Relaxed structures: In0.0625Al0.9375As0.5625Sb0.4375/InP on InP(001)

Each layer is strained to the substrate's lattice, and an alloy is one quasirandom cell.

A superlattice of the two layers (Al22As15In26P24Sb9), relaxed in r2SCAN:
96
Lattice="8.3226 0 0 0 8.3226 0 0 0 35.4138" pbc="T T T"
Al 4.175 0.023 0.827
Al 4.252 4.137 0.788
Al 8.216 4.162 0.805
In 8.316 8.317 0.869
As 2.201 0.024 2.304
As 6.127 0.014 2.318
Sb 2.085 4.149 2.286
As 6.221 4.143 2.288
Al 6.141 6.253 3.646
Al 6.218 2.061 3.71
Al 2.196 6.357 3.726
Al 2.1 1.976 3.79
As 4.178 2.037 5.142
As 8.304 2.003 5.117
As 4.188 6.295 5.158
Sb 8.311 6.289 5.172
Al 4.164 4.159 6.417
Al 0.002 4.018 6.53
Al 4.178 0.017 6.612
Al 8.309 0.116 6.725
As 2.121 0.05 8.062
As 6.204 0.054 8.056
Sb 2.13 4.125 8.063
Sb 6.197 4.127 8.065
Al 2.105 6.351 9.495
Al 6.218 6.371 9.473
Al 2.218 1.984 9.619
Al 6.113 1.967 9.6
Sb 8.312 2.099 11.046
Sb 8.307 6.219 11.044
As 4.181 2.006 11.128
Sb 4.176 6.295 11.128
Al 4.254 4.037 12.536
Al 4.17 0.107 12.711
Al 8.202 4.156 12.661
In 0.004 8.321 12.829
Sb 2.11 4.131 14.085
As 6.184 4.119 14.097
As 6.105 0.035 14.233
As 2.227 0.05 14.235
Al 6.098 6.217 15.483
Al 6.216 2.097 15.605
Al 2.238 6.32 15.569
Al 2.097 2.024 15.693
Sb 8.307 6.25 16.926
As 4.179 2.093 17.019
As 8.298 2.067 16.978
As 4.192 6.231 17.027
In 4.188 0.01 18.613
In 0 4.093 18.647
In 4.162 4.153 18.631
In 8.295 0.063 18.669
P 2.094 0.013 20.096
P 6.227 0.015 20.146
P 2.086 4.146 20.116
P 6.238 4.147 20.121
In 2.097 2.074 21.609
In 6.226 2.088 21.627
In 2.078 6.246 21.578
In 6.244 6.235 21.596
P 0.005 2.081 23.077
P 4.157 2.083 23.108
P 0.004 6.241 23.071
P 4.157 6.239 23.07
In 0.002 4.162 24.559
In 4.159 4.171 24.571
In 0 8.321 24.554
In 4.161 8.313 24.565
P 2.076 4.163 26.045
P 6.245 4.163 26.047
P 2.076 8.319 26.038
P 6.246 8.319 26.039
In 2.076 2.078 27.517
In 6.245 2.076 27.523
In 2.076 6.244 27.52
In 6.246 6.246 27.527
P 0.003 2.078 29.011
P 4.156 2.07 28.994
P 0.004 6.243 29.008
P 4.156 6.251 28.996
In 4.144 0 30.49
In 0.001 4.164 30.489
In 4.158 4.16 30.454
In 0.013 8.319 30.494
P 6.223 4.165 31.941
P 6.239 8.318 31.948
P 2.097 4.165 31.953
P 2.079 8.318 32.007
In 6.233 2.079 33.407
In 6.215 6.243 33.425
In 2.089 2.106 33.456
In 2.103 6.215 33.474
P 4.186 2.072 34.949
P 8.298 2.171 34.902
P 8.296 6.147 34.901
P 4.183 6.25 34.993
